Relaxed surfaces of Zr7Pt3 (P63mc)

Miller indices refer to the conventional cell with roughly a = 9.3 Å, c = 5.8 Å. A slab's termination, or an adsorbate's site, needn't be the most stable one. Unless it was free, the lattice is the bulk crystal's, which may come from another functional.

A (10-10) slab with CO added as an adsorbate (1 C, 1 O, 24 Pt and 56 Zr atoms), relaxed in RPBE with the first 40 atoms held:
82
Lattice="5.89 9.3199 0 -5.89 9.3199 0 0 0 29.7874" pbc="T T F"
Zr -2.655 9.32 6.52
Zr 3.235 9.32 6.52
Zr -0.906 2.708 6.823
Zr -0.906 6.612 6.823
Zr -0.906 12.028 6.823
Zr -0.906 15.932 6.823
Pt -4.183 7.239 7.083
Pt 1.707 7.239 7.083
Pt -4.183 11.401 7.083
Pt 1.707 11.401 7.083
Zr 2.016 4.66 7.785
Zr 2.016 13.98 7.785
Zr -0.015 9.32 8.309
Zr 5.875 9.32 8.309
Pt -1.244 4.66 8.557
Pt -1.244 13.98 8.557
Zr -2.549 7.59 9.262
Zr 3.341 7.59 9.262
Zr -2.549 11.05 9.262
Zr 3.341 11.05 9.262
Zr 0.357 2.896 9.953
Zr 0.357 6.423 9.953
Zr 0.357 12.216 9.953
Zr 0.357 15.743 9.953
Pt -4.213 9.32 10.595
Pt 1.677 9.32 10.595
Zr -2.874 4.66 10.939
Zr -2.874 13.98 10.939
Zr -0.892 9.32 11.496
Zr 4.998 9.32 11.496
Pt -1.229 2.656 12.129
Pt -1.229 6.664 12.129
Pt -1.229 11.975 12.129
Pt -1.229 15.984 12.129
Zr -3.809 7.437 12.542
Zr 2.081 7.437 12.542
Zr -3.809 11.203 12.542
Zr 2.081 11.203 12.542
Zr 0.414 4.66 12.983
Zr 0.414 13.98 12.983
Zr -2.527 4.646 14.318
Zr -2.527 13.994 14.318
Zr -0.87 7.392 14.731
Zr -0.87 11.248 14.731
Zr -0.842 1.891 14.751
Zr -0.842 16.749 14.751
Pt -4.145 6.665 15.174
Pt 1.722 6.663 15.158
Pt -4.145 11.974 15.174
Pt 1.722 11.977 15.158
Zr -3.84 9.32 15.786
Zr 2.091 9.32 15.761
Zr 0.072 4.639 16.367
Zr 0.072 14.001 16.367
Pt -1.26 9.32 16.626
Pt 4.665 9.32 16.698
Zr -2.529 6.402 17.383
Zr 3.292 6.401 17.362
Zr -2.529 12.238 17.383
Zr 3.292 12.239 17.362
Zr 0.398 7.6 17.901
Zr 0.398 11.04 17.901
Zr 0.42 1.743 18.041
Zr 0.42 16.897 18.041
Pt 1.751 4.564 18.807
Pt 1.751 14.075 18.807
Zr -2.919 9.32 18.936
Zr 3.021 9.32 18.87
Zr -0.882 4.563 19.521
Zr -0.882 14.077 19.521
Pt -0.922 7.128 20.188
Pt 4.519 7.264 20.195
Pt 4.519 11.375 20.195
Pt -0.922 11.512 20.188
Zr 1.904 6.616 20.429
Zr 1.904 12.024 20.429
Zr -3.672 6.841 20.533
Zr -3.672 11.799 20.533
Zr -5.697 9.32 20.79
C -3.568 9.32 21.298
Zr -1.272 9.32 21.572
O -2.969 9.32 22.603

A (10-10) slab with O added as an adsorbate (1 O, 24 Pt and 56 Zr atoms), relaxed in RPBE with the first 40 atoms held:
81
Lattice="5.89 9.3199 0 -5.89 9.3199 0 0 0 29.7874" pbc="T T F"
Zr -2.655 9.32 6.52
Zr 3.235 9.32 6.52
Zr -0.906 2.708 6.823
Zr -0.906 6.612 6.823
Zr -0.906 12.028 6.823
Zr -0.906 15.932 6.823
Pt -4.183 7.239 7.083
Pt 1.707 7.239 7.083
Pt -4.183 11.401 7.083
Pt 1.707 11.401 7.083
Zr 2.016 4.66 7.785
Zr 2.016 13.98 7.785
Zr -0.015 9.32 8.309
Zr 5.875 9.32 8.309
Pt -1.244 4.66 8.557
Pt -1.244 13.98 8.557
Zr -2.549 7.59 9.262
Zr 3.341 7.59 9.262
Zr -2.549 11.05 9.262
Zr 3.341 11.05 9.262
Zr 0.357 2.896 9.953
Zr 0.357 6.423 9.953
Zr 0.357 12.216 9.953
Zr 0.357 15.743 9.953
Pt -4.213 9.32 10.595
Pt 1.677 9.32 10.595
Zr -2.874 4.66 10.939
Zr -2.874 13.98 10.939
Zr -0.892 9.32 11.496
Zr 4.998 9.32 11.496
Pt -1.229 2.656 12.129
Pt -1.229 6.664 12.129
Pt -1.229 11.975 12.129
Pt -1.229 15.984 12.129
Zr -3.809 7.437 12.542
Zr 2.081 7.437 12.542
Zr -3.809 11.203 12.542
Zr 2.081 11.203 12.542
Zr 0.414 4.66 12.983
Zr 0.414 13.98 12.983
Zr -2.536 4.66 14.296
Zr -2.522 13.98 14.314
Zr -0.852 1.875 14.737
Zr -0.852 7.445 14.737
Zr -0.859 11.194 14.752
Zr -0.859 16.765 14.752
Pt -4.173 6.683 15.151
Pt 1.734 6.651 15.169
Pt -4.156 11.988 15.169
Pt 1.717 11.957 15.151
Zr -3.812 9.344 15.822
Zr 2.078 9.296 15.822
Zr 0.01 4.66 16.313
Zr 0.081 13.98 16.333
Pt -1.235 9.302 16.712
Pt 4.655 9.338 16.712
Zr -2.583 6.439 17.312
Zr 3.307 12.201 17.312
Zr 3.342 6.444 17.362
Zr -2.548 12.196 17.362
Zr 0.406 1.8 18.036
Zr 0.406 7.52 18.036
Zr 0.434 11.027 18.013
Zr 0.434 16.932 18.013
Pt 1.68 4.66 18.602
Pt 1.713 13.98 18.718
Zr -2.94 9.319 18.99
Zr 2.95 9.321 18.99
Zr -0.965 4.66 19.453
Zr -0.902 13.98 19.506
Pt -1.279 11.38 20.135
Pt -1.279 16.579 20.135
Pt -1.217 2.092 20.22
Pt -1.217 7.228 20.22
Zr -3.845 6.623 20.441
Zr 2.044 12.017 20.441
Zr 2.048 6.299 20.702
Zr -3.842 12.341 20.702
Zr -5.576 9.333 20.764
Zr 0.314 9.307 20.764
O 2.067 4.66 21.829

A (10-10) slab with O added as an adsorbate (1 O, 24 Pt and 56 Zr atoms), relaxed in RPBE with the first 40 atoms held:
81
Lattice="5.89 9.3199 0 -5.89 9.3199 0 0 0 29.7874" pbc="T T F"
Zr -2.655 9.32 6.52
Zr 3.235 9.32 6.52
Zr -0.906 2.708 6.823
Zr -0.906 6.612 6.823
Zr -0.906 12.028 6.823
Zr -0.906 15.932 6.823
Pt -4.183 7.239 7.083
Pt 1.707 7.239 7.083
Pt -4.183 11.401 7.083
Pt 1.707 11.401 7.083
Zr 2.016 4.66 7.785
Zr 2.016 13.98 7.785
Zr -0.015 9.32 8.309
Zr 5.875 9.32 8.309
Pt -1.244 4.66 8.557
Pt -1.244 13.98 8.557
Zr -2.549 7.59 9.262
Zr 3.341 7.59 9.262
Zr -2.549 11.05 9.262
Zr 3.341 11.05 9.262
Zr 0.357 2.896 9.953
Zr 0.357 6.423 9.953
Zr 0.357 12.216 9.953
Zr 0.357 15.743 9.953
Pt -4.213 9.32 10.595
Pt 1.677 9.32 10.595
Zr -2.874 4.66 10.939
Zr -2.874 13.98 10.939
Zr -0.892 9.32 11.496
Zr 4.998 9.32 11.496
Pt -1.229 2.656 12.129
Pt -1.229 6.664 12.129
Pt -1.229 11.975 12.129
Pt -1.229 15.984 12.129
Zr -3.809 7.437 12.542
Zr 2.081 7.437 12.542
Zr -3.809 11.203 12.542
Zr 2.081 11.203 12.542
Zr 0.414 4.66 12.983
Zr 0.414 13.98 12.983
Zr -2.54 4.66 14.31
Zr -2.516 13.98 14.295
Zr -0.835 11.18 14.725
Zr -0.835 16.78 14.725
Zr -0.89 1.883 14.758
Zr -0.89 7.437 14.758
Pt 1.708 6.655 15.145
Pt -4.182 11.985 15.145
Pt -4.157 6.667 15.179
Pt 1.733 11.973 15.179
Zr -3.829 9.323 15.813
Zr 2.061 9.317 15.813
Zr 0.021 4.66 16.295
Zr 0.111 13.98 16.34
Pt -1.261 9.323 16.708
Pt 4.629 9.317 16.708
Zr 3.335 6.48 17.3
Zr -2.555 12.159 17.3
Zr -2.605 6.456 17.418
Zr 3.285 12.184 17.418
Zr 0.409 1.795 17.983
Zr 0.409 7.525 17.983
Zr 0.391 11.047 18.028
Zr 0.391 16.913 18.028
Pt 1.729 4.66 18.435
Pt 1.703 13.98 18.796
Zr 2.868 9.279 18.979
Zr -3.022 9.361 18.979
Zr -0.956 13.98 19.442
Zr -0.753 4.66 19.997
Pt -1.353 7.256 20.12
Pt 4.537 11.384 20.12
Pt -1.268 11.436 20.223
Pt -1.268 16.524 20.223
Zr 1.946 6.419 20.513
Zr -3.936 6.644 20.516
Zr 1.953 11.995 20.516
Zr -3.944 12.221 20.513
Zr 0.217 9.261 20.704
Zr -5.673 9.379 20.704
O 0.965 4.66 21.238

A (10-10) slab (24 Pt and 56 Zr atoms), relaxed in RPBE with the first 40 atoms held:
80
Lattice="5.89 9.3199 0 -5.89 9.3199 0 0 0 29.7874" pbc="T T F"
Zr -2.655 9.32 6.52
Zr 3.235 9.32 6.52
Zr -0.906 2.708 6.823
Zr -0.906 6.612 6.823
Zr -0.906 12.028 6.823
Zr -0.906 15.932 6.823
Pt -4.183 7.239 7.083
Pt 1.707 7.239 7.083
Pt -4.183 11.401 7.083
Pt 1.707 11.401 7.083
Zr 2.016 4.66 7.785
Zr 2.016 13.98 7.785
Zr -0.015 9.32 8.309
Zr 5.875 9.32 8.309
Pt -1.244 4.66 8.557
Pt -1.244 13.98 8.557
Zr -2.549 7.59 9.262
Zr 3.341 7.59 9.262
Zr -2.549 11.05 9.262
Zr 3.341 11.05 9.262
Zr 0.357 2.896 9.953
Zr 0.357 6.423 9.953
Zr 0.357 12.216 9.953
Zr 0.357 15.743 9.953
Pt -4.213 9.32 10.595
Pt 1.677 9.32 10.595
Zr -2.874 4.66 10.939
Zr -2.874 13.98 10.939
Zr -0.892 9.32 11.496
Zr 4.998 9.32 11.496
Pt -1.229 2.656 12.129
Pt -1.229 6.664 12.129
Pt -1.229 11.975 12.129
Pt -1.229 15.984 12.129
Zr -3.809 7.437 12.542
Zr 2.081 7.437 12.542
Zr -3.809 11.203 12.542
Zr 2.081 11.203 12.542
Zr 0.414 4.66 12.983
Zr 0.414 13.98 12.983
Zr -2.531 4.66 14.314
Zr -2.531 13.98 14.307
Zr -0.86 1.883 14.745
Zr -0.86 7.436 14.745
Zr -0.861 11.202 14.745
Zr -0.861 16.758 14.745
Pt -4.171 6.667 15.16
Pt 1.72 6.664 15.162
Pt -4.17 11.976 15.162
Pt 1.719 11.973 15.16
Zr -3.826 9.322 15.798
Zr 2.064 9.318 15.798
Zr 0.08 13.98 16.346
Zr 0.077 4.66 16.35
Pt -1.258 9.319 16.694
Pt 4.632 9.321 16.694
Zr -2.582 6.423 17.336
Zr 3.309 6.425 17.338
Zr -2.581 12.215 17.338
Zr 3.308 12.217 17.336
Zr 0.401 1.735 18.028
Zr 0.401 7.585 18.028
Zr 0.406 11.051 18.021
Zr 0.406 16.908 18.021
Pt 1.714 4.66 18.74
Pt 1.712 13.98 18.734
Zr -2.959 9.319 18.979
Zr 2.931 9.321 18.979
Zr -0.917 4.66 19.498
Zr -0.919 13.98 19.502
Pt -1.231 2.082 20.213
Pt -1.231 7.238 20.213
Pt -1.228 11.406 20.209
Pt -1.228 16.553 20.209
Zr -3.843 6.61 20.467
Zr 2.049 6.614 20.469
Zr -3.841 12.025 20.469
Zr 2.047 12.029 20.467
Zr -5.595 9.313 20.758
Zr 0.295 9.327 20.758

A (10-10) slab with OH added as an adsorbate (1 H, 1 O, 24 Pt and 56 Zr atoms), relaxed in RPBE with the first 40 atoms held:
82
Lattice="5.89 9.3199 0 -5.89 9.3199 0 0 0 29.7874" pbc="T T F"
Zr -2.655 9.32 6.52
Zr 3.235 9.32 6.52
Zr -0.906 2.708 6.823
Zr -0.906 6.612 6.823
Zr -0.906 12.028 6.823
Zr -0.906 15.932 6.823
Pt -4.183 7.239 7.083
Pt 1.707 7.239 7.083
Pt -4.183 11.401 7.083
Pt 1.707 11.401 7.083
Zr 2.016 4.66 7.785
Zr 2.016 13.98 7.785
Zr -0.015 9.32 8.309
Zr 5.875 9.32 8.309
Pt -1.244 4.66 8.557
Pt -1.244 13.98 8.557
Zr -2.549 7.59 9.262
Zr 3.341 7.59 9.262
Zr -2.549 11.05 9.262
Zr 3.341 11.05 9.262
Zr 0.357 2.896 9.953
Zr 0.357 6.423 9.953
Zr 0.357 12.216 9.953
Zr 0.357 15.743 9.953
Pt -4.213 9.32 10.595
Pt 1.677 9.32 10.595
Zr -2.874 4.66 10.939
Zr -2.874 13.98 10.939
Zr -0.892 9.32 11.496
Zr 4.998 9.32 11.496
Pt -1.229 2.656 12.129
Pt -1.229 6.664 12.129
Pt -1.229 11.975 12.129
Pt -1.229 15.984 12.129
Zr -3.809 7.437 12.542
Zr 2.081 7.437 12.542
Zr -3.809 11.203 12.542
Zr 2.081 11.203 12.542
Zr 0.414 4.66 12.983
Zr 0.414 13.98 12.983
Zr -2.528 4.655 14.308
Zr -2.535 13.983 14.309
Zr -0.861 1.874 14.743
Zr -0.87 7.43 14.75
Zr -0.869 11.218 14.743
Zr -0.851 16.752 14.746
Pt -4.159 6.663 15.167
Pt 1.716 6.67 15.153
Pt -4.176 11.965 15.161
Pt 1.711 11.981 15.155
Zr -3.849 9.309 15.828
Zr 2.076 9.329 15.78
Zr 0.077 4.656 16.347
Zr 0.069 13.992 16.35
Pt -1.266 9.337 16.679
Pt 4.651 9.311 16.696
Zr 3.307 6.435 17.331
Zr -2.593 12.227 17.345
Zr 3.306 12.235 17.325
Zr -2.565 6.405 17.356
Zr 0.41 7.613 17.982
Zr 0.393 11.073 18.012
Zr 0.385 1.713 18.057
Zr 0.439 16.89 18.078
Pt 1.702 4.658 18.722
Pt 1.71 13.993 18.744
Zr -2.904 9.321 18.948
Zr 2.932 9.351 18.961
Zr -0.914 4.603 19.51
Zr -0.907 14.009 19.501
Pt 4.572 7.314 20.12
Pt -1.168 7.207 20.185
Pt -1.245 11.412 20.199
Pt -1.212 2.034 20.253
Zr 1.985 6.626 20.44
Zr -3.859 12.01 20.449
Zr 2.031 12.038 20.457
Zr -3.732 6.599 20.591
Zr 0.293 9.336 20.752
Zr -5.544 9.226 20.941
O -4.311 8.003 22.218
H -3.506 8.414 22.586

A (10-10) slab with C added as an adsorbate (1 C, 24 Pt and 56 Zr atoms), relaxed in RPBE with the first 40 atoms held:
81
Lattice="5.89 9.3199 0 -5.89 9.3199 0 0 0 29.7874" pbc="T T F"
Zr -2.655 9.32 6.52
Zr 3.235 9.32 6.52
Zr -0.906 2.708 6.823
Zr -0.906 6.612 6.823
Zr -0.906 12.028 6.823
Zr -0.906 15.932 6.823
Pt -4.183 7.239 7.083
Pt 1.707 7.239 7.083
Pt -4.183 11.401 7.083
Pt 1.707 11.401 7.083
Zr 2.016 4.66 7.785
Zr 2.016 13.98 7.785
Zr -0.015 9.32 8.309
Zr 5.875 9.32 8.309
Pt -1.244 4.66 8.557
Pt -1.244 13.98 8.557
Zr -2.549 7.59 9.262
Zr 3.341 7.59 9.262
Zr -2.549 11.05 9.262
Zr 3.341 11.05 9.262
Zr 0.357 2.896 9.953
Zr 0.357 6.423 9.953
Zr 0.357 12.216 9.953
Zr 0.357 15.743 9.953
Pt -4.213 9.32 10.595
Pt 1.677 9.32 10.595
Zr -2.874 4.66 10.939
Zr -2.874 13.98 10.939
Zr -0.892 9.32 11.496
Zr 4.998 9.32 11.496
Pt -1.229 2.656 12.129
Pt -1.229 6.664 12.129
Pt -1.229 11.975 12.129
Pt -1.229 15.984 12.129
Zr -3.809 7.437 12.542
Zr 2.081 7.437 12.542
Zr -3.809 11.203 12.542
Zr 2.081 11.203 12.542
Zr 0.414 4.66 12.983
Zr 0.414 13.98 12.983
Zr -2.525 4.644 14.319
Zr -2.525 13.996 14.319
Zr -0.862 7.382 14.724
Zr -0.862 11.259 14.724
Zr -0.856 1.887 14.762
Zr -0.856 16.754 14.762
Pt -4.153 6.661 15.163
Pt 1.732 6.658 15.169
Pt -4.153 11.98 15.163
Pt 1.732 11.983 15.169
Zr -3.853 9.32 15.755
Zr 2.094 9.321 15.769
Zr 0.073 4.65 16.378
Zr 0.073 13.991 16.379
Pt -1.243 9.321 16.595
Pt 4.654 9.321 16.725
Zr -2.534 6.403 17.36
Zr 3.287 6.392 17.396
Zr -2.534 12.239 17.359
Zr 3.287 12.25 17.396
Zr 0.393 7.585 17.899
Zr 0.393 11.056 17.899
Zr 0.42 1.777 18.011
Zr 0.42 16.865 18.011
Pt 1.761 4.54 18.845
Zr -2.947 9.321 18.846
Pt 1.761 14.102 18.845
Zr 2.979 9.32 18.874
Zr -0.875 4.686 19.549
Zr -0.875 13.955 19.549
Pt 4.519 7.196 20.163
Pt -0.896 7.286 20.244
Pt -0.896 11.355 20.244
Pt 4.518 11.446 20.162
Zr 1.895 6.613 20.443
Zr 1.894 12.029 20.443
Zr -3.642 6.947 20.567
Zr -3.642 11.696 20.568
Zr -5.744 9.322 20.667
C -3.66 9.321 21.224
Zr -1.66 9.321 21.785

A (10-10) slab with CH3 added as an adsorbate (1 C, 3 H, 24 Pt and 56 Zr atoms), relaxed in RPBE with the first 40 atoms held:
84
Lattice="5.89 9.3199 0 -5.89 9.3199 0 0 0 29.7874" pbc="T T F"
Zr -2.655 9.32 6.52
Zr 3.235 9.32 6.52
Zr -0.906 2.708 6.823
Zr -0.906 6.612 6.823
Zr -0.906 12.028 6.823
Zr -0.906 15.932 6.823
Pt -4.183 7.239 7.083
Pt 1.707 7.239 7.083
Pt -4.183 11.401 7.083
Pt 1.707 11.401 7.083
Zr 2.016 4.66 7.785
Zr 2.016 13.98 7.785
Zr -0.015 9.32 8.309
Zr 5.875 9.32 8.309
Pt -1.244 4.66 8.557
Pt -1.244 13.98 8.557
Zr -2.549 7.59 9.262
Zr 3.341 7.59 9.262
Zr -2.549 11.05 9.262
Zr 3.341 11.05 9.262
Zr 0.357 2.896 9.953
Zr 0.357 6.423 9.953
Zr 0.357 12.216 9.953
Zr 0.357 15.743 9.953
Pt -4.213 9.32 10.595
Pt 1.677 9.32 10.595
Zr -2.874 4.66 10.939
Zr -2.874 13.98 10.939
Zr -0.892 9.32 11.496
Zr 4.998 9.32 11.496
Pt -1.229 2.656 12.129
Pt -1.229 6.664 12.129
Pt -1.229 11.975 12.129
Pt -1.229 15.984 12.129
Zr -3.809 7.437 12.542
Zr 2.081 7.437 12.542
Zr -3.809 11.203 12.542
Zr 2.081 11.203 12.542
Zr 0.414 4.66 12.983
Zr 0.414 13.98 12.983
Zr -2.53 4.658 14.305
Zr -2.536 13.981 14.304
Zr -0.862 1.879 14.742
Zr -0.868 11.212 14.745
Zr -0.853 16.753 14.745
Zr -0.873 7.433 14.752
Pt -4.161 6.664 15.166
Pt 1.712 6.667 15.153
Pt -4.177 11.972 15.163
Pt 1.712 11.979 15.156
Zr -3.839 9.318 15.81
Zr 2.067 9.325 15.777
Zr 0.075 4.655 16.351
Zr 0.08 13.989 16.354
Pt -1.268 9.333 16.685
Pt 4.64 9.32 16.69
Zr 3.304 6.435 17.326
Zr -2.591 12.229 17.344
Zr 3.3 12.232 17.328
Zr -2.578 6.411 17.362
Zr 0.406 7.603 17.991
Zr 0.397 11.069 18.016
Zr 0.426 16.899 18.038
Zr 0.386 1.714 18.062
Pt 1.699 4.659 18.727
Pt 1.709 13.994 18.758
Zr -2.928 9.325 18.967
Zr 2.925 9.345 18.963
Zr -0.92 4.592 19.521
Zr -0.908 14.022 19.499
Pt 4.597 7.33 20.106
Pt -1.176 7.202 20.182
Pt -1.225 11.427 20.198
Pt -1.202 2.002 20.258
Zr 2.006 6.624 20.442
Zr -3.841 12.016 20.45
Zr 2.048 12.034 20.456
Zr -3.773 6.669 20.567
Zr 0.291 9.329 20.745
Zr -5.45 9.208 20.945
C -4.45 7.896 22.678
H -3.599 7.282 23.041
H -4.17 8.912 23.05
H 0.554 16.884 23.25

A (10-10) slab with S added as an adsorbate (24 Pt, 1 S and 56 Zr atoms), relaxed in RPBE with the first 40 atoms held:
81
Lattice="5.89 9.3199 0 -5.89 9.3199 0 0 0 29.7874" pbc="T T F"
Zr -2.655 9.32 6.52
Zr 3.235 9.32 6.52
Zr -0.906 2.708 6.823
Zr -0.906 6.612 6.823
Zr -0.906 12.028 6.823
Zr -0.906 15.932 6.823
Pt -4.183 7.239 7.083
Pt 1.707 7.239 7.083
Pt -4.183 11.401 7.083
Pt 1.707 11.401 7.083
Zr 2.016 4.66 7.785
Zr 2.016 13.98 7.785
Zr -0.015 9.32 8.309
Zr 5.875 9.32 8.309
Pt -1.244 4.66 8.557
Pt -1.244 13.98 8.557
Zr -2.549 7.59 9.262
Zr 3.341 7.59 9.262
Zr -2.549 11.05 9.262
Zr 3.341 11.05 9.262
Zr 0.357 2.896 9.953
Zr 0.357 6.423 9.953
Zr 0.357 12.216 9.953
Zr 0.357 15.743 9.953
Pt -4.213 9.32 10.595
Pt 1.677 9.32 10.595
Zr -2.874 4.66 10.939
Zr -2.874 13.98 10.939
Zr -0.892 9.32 11.496
Zr 4.998 9.32 11.496
Pt -1.229 2.656 12.129
Pt -1.229 6.664 12.129
Pt -1.229 11.975 12.129
Pt -1.229 15.984 12.129
Zr -3.809 7.437 12.542
Zr 2.081 7.437 12.542
Zr -3.809 11.203 12.542
Zr 2.081 11.203 12.542
Zr 0.414 4.66 12.983
Zr 0.414 13.98 12.983
Zr -2.528 4.659 14.312
Zr -2.528 13.981 14.312
Zr -0.862 7.426 14.74
Zr -0.862 11.214 14.74
Zr -0.86 1.884 14.751
Zr -0.86 16.755 14.751
Pt -4.162 6.665 15.166
Pt 1.724 6.66 15.158
Pt -4.162 11.975 15.166
Pt 1.724 11.979 15.158
Zr -3.836 9.32 15.807
Zr 2.095 9.32 15.775
Zr 0.082 4.656 16.347
Zr 0.082 13.984 16.347
Pt -1.254 9.32 16.666
Pt 4.648 9.32 16.711
Zr -2.559 6.437 17.367
Zr 3.308 6.393 17.351
Zr -2.559 12.203 17.367
Zr 3.308 12.246 17.351
Zr 0.418 1.755 18.016
Zr 0.427 7.596 17.972
Zr 0.427 11.044 17.972
Zr 0.418 16.885 18.016
Pt 1.745 4.59 18.782
Pt 1.745 14.049 18.782
Zr -2.987 9.32 18.921
Zr 2.896 9.32 18.934
Zr -0.863 4.623 19.507
Zr -0.863 14.017 19.507
Pt -1.164 7.192 20.141
Pt -1.164 11.448 20.141
Pt 4.558 7.215 20.185
Pt 4.558 11.425 20.185
Zr 1.992 6.582 20.47
Zr 1.992 12.058 20.47
Zr -3.776 6.759 20.567
Zr -3.776 11.881 20.567
Zr -5.762 9.32 20.71
Zr 0.279 9.32 20.707
S -3.483 9.32 21.668

A (10-10) slab with S added as an adsorbate (24 Pt, 1 S and 56 Zr atoms), relaxed in RPBE with the first 40 atoms held:
81
Lattice="5.89 9.3199 0 -5.89 9.3199 0 0 0 29.7874" pbc="T T F"
Zr -2.655 9.32 6.52
Zr 3.235 9.32 6.52
Zr -0.906 2.708 6.823
Zr -0.906 6.612 6.823
Zr -0.906 12.028 6.823
Zr -0.906 15.932 6.823
Pt -4.183 7.239 7.083
Pt 1.707 7.239 7.083
Pt -4.183 11.401 7.083
Pt 1.707 11.401 7.083
Zr 2.016 4.66 7.785
Zr 2.016 13.98 7.785
Zr -0.015 9.32 8.309
Zr 5.875 9.32 8.309
Pt -1.244 4.66 8.557
Pt -1.244 13.98 8.557
Zr -2.549 7.59 9.262
Zr 3.341 7.59 9.262
Zr -2.549 11.05 9.262
Zr 3.341 11.05 9.262
Zr 0.357 2.896 9.953
Zr 0.357 6.423 9.953
Zr 0.357 12.216 9.953
Zr 0.357 15.743 9.953
Pt -4.213 9.32 10.595
Pt 1.677 9.32 10.595
Zr -2.874 4.66 10.939
Zr -2.874 13.98 10.939
Zr -0.892 9.32 11.496
Zr 4.998 9.32 11.496
Pt -1.229 2.656 12.129
Pt -1.229 6.664 12.129
Pt -1.229 11.975 12.129
Pt -1.229 15.984 12.129
Zr -3.809 7.437 12.542
Zr 2.081 7.437 12.542
Zr -3.809 11.203 12.542
Zr 2.081 11.203 12.542
Zr 0.414 4.66 12.983
Zr 0.414 13.98 12.983
Zr -2.52 4.66 14.303
Zr -2.538 13.98 14.317
Zr -0.851 1.869 14.731
Zr -0.851 7.451 14.731
Zr -0.886 11.215 14.761
Zr -0.886 16.744 14.761
Pt -4.18 6.66 15.146
Pt 1.71 11.98 15.146
Pt 1.727 6.663 15.173
Pt -4.162 11.976 15.173
Zr -3.834 9.318 15.803
Zr 2.056 9.322 15.803
Zr 0.087 4.66 16.342
Zr 0.063 13.98 16.323
Pt -1.265 9.321 16.697
Pt 4.624 9.319 16.697
Zr -2.571 6.444 17.305
Zr 3.319 12.196 17.305
Zr 3.276 6.45 17.407
Zr -2.614 12.19 17.407
Zr 0.383 1.723 18.017
Zr 0.383 7.597 18.017
Zr 0.412 11.105 17.986
Zr 0.412 16.855 17.986
Pt 1.694 13.98 18.575
Pt 1.69 4.66 18.779
Zr -3.021 9.287 18.962
Zr 2.869 9.352 18.962
Zr -0.971 4.66 19.453
Zr -0.83 13.98 19.964
Pt 4.527 7.281 20.078
Pt -1.363 11.359 20.078
Pt -1.243 2.102 20.21
Pt -1.243 7.218 20.21
Zr -3.893 6.483 20.535
Zr 1.945 6.64 20.502
Zr -3.945 12 20.502
Zr 1.997 12.157 20.535
Zr -5.639 9.264 20.711
Zr 0.251 9.376 20.711
S 0.863 13.98 21.976

A (10-10) slab with N added as an adsorbate (1 N, 24 Pt and 56 Zr atoms), relaxed in RPBE with the first 40 atoms held:
81
Lattice="5.89 9.3199 0 -5.89 9.3199 0 0 0 29.7874" pbc="T T F"
Zr -2.655 9.32 6.52
Zr 3.235 9.32 6.52
Zr -0.906 2.708 6.823
Zr -0.906 6.612 6.823
Zr -0.906 12.028 6.823
Zr -0.906 15.932 6.823
Pt -4.183 7.239 7.083
Pt 1.707 7.239 7.083
Pt -4.183 11.401 7.083
Pt 1.707 11.401 7.083
Zr 2.016 4.66 7.785
Zr 2.016 13.98 7.785
Zr -0.015 9.32 8.309
Zr 5.875 9.32 8.309
Pt -1.244 4.66 8.557
Pt -1.244 13.98 8.557
Zr -2.549 7.59 9.262
Zr 3.341 7.59 9.262
Zr -2.549 11.05 9.262
Zr 3.341 11.05 9.262
Zr 0.357 2.896 9.953
Zr 0.357 6.423 9.953
Zr 0.357 12.216 9.953
Zr 0.357 15.743 9.953
Pt -4.213 9.32 10.595
Pt 1.677 9.32 10.595
Zr -2.874 4.66 10.939
Zr -2.874 13.98 10.939
Zr -0.892 9.32 11.496
Zr 4.998 9.32 11.496
Pt -1.229 2.656 12.129
Pt -1.229 6.664 12.129
Pt -1.229 11.975 12.129
Pt -1.229 15.984 12.129
Zr -3.809 7.437 12.542
Zr 2.081 7.437 12.542
Zr -3.809 11.203 12.542
Zr 2.081 11.203 12.542
Zr 0.414 4.66 12.983
Zr 0.414 13.98 12.983
Zr -2.533 4.659 14.32
Zr -2.52 13.985 14.302
Zr -0.872 1.9 14.74
Zr -0.852 16.755 14.738
Zr -0.853 7.422 14.764
Zr -0.853 11.204 14.752
Pt -4.18 11.983 15.145
Pt -4.155 6.684 15.152
Pt 1.727 6.672 15.168
Pt 1.722 11.948 15.175
Zr -3.782 9.338 15.778
Zr 2.036 9.295 15.911
Zr 0.043 13.982 16.317
Zr 0.044 4.683 16.354
Pt -1.2 9.3 16.716
Pt 4.637 9.34 16.668
Zr -2.573 6.404 17.337
Zr 3.374 6.411 17.295
Zr -2.591 12.282 17.302
Zr 3.314 12.2 17.351
Zr 0.41 1.731 17.999
Zr 0.416 16.966 17.971
Zr 0.388 7.548 18.134
Zr 0.347 11.089 18.072
Pt 1.693 4.719 18.731
Pt 1.712 13.963 18.704
Zr -2.896 9.347 18.947
Zr 3.091 9.342 19.073
Zr -0.948 4.683 19.54
Zr -0.901 13.949 19.466
N 1.555 8.172 20.034
Pt -1.219 2.072 20.202
Pt -1.304 11.425 20.219
Pt -1.062 16.524 20.228
Pt -1.434 7.262 20.288
Zr -3.958 6.604 20.442
Zr -3.915 12.053 20.436
Zr 2.053 12.055 20.49
Zr 2.299 6.416 20.662
Zr -5.518 9.355 20.818
Zr 0.194 9.338 20.944
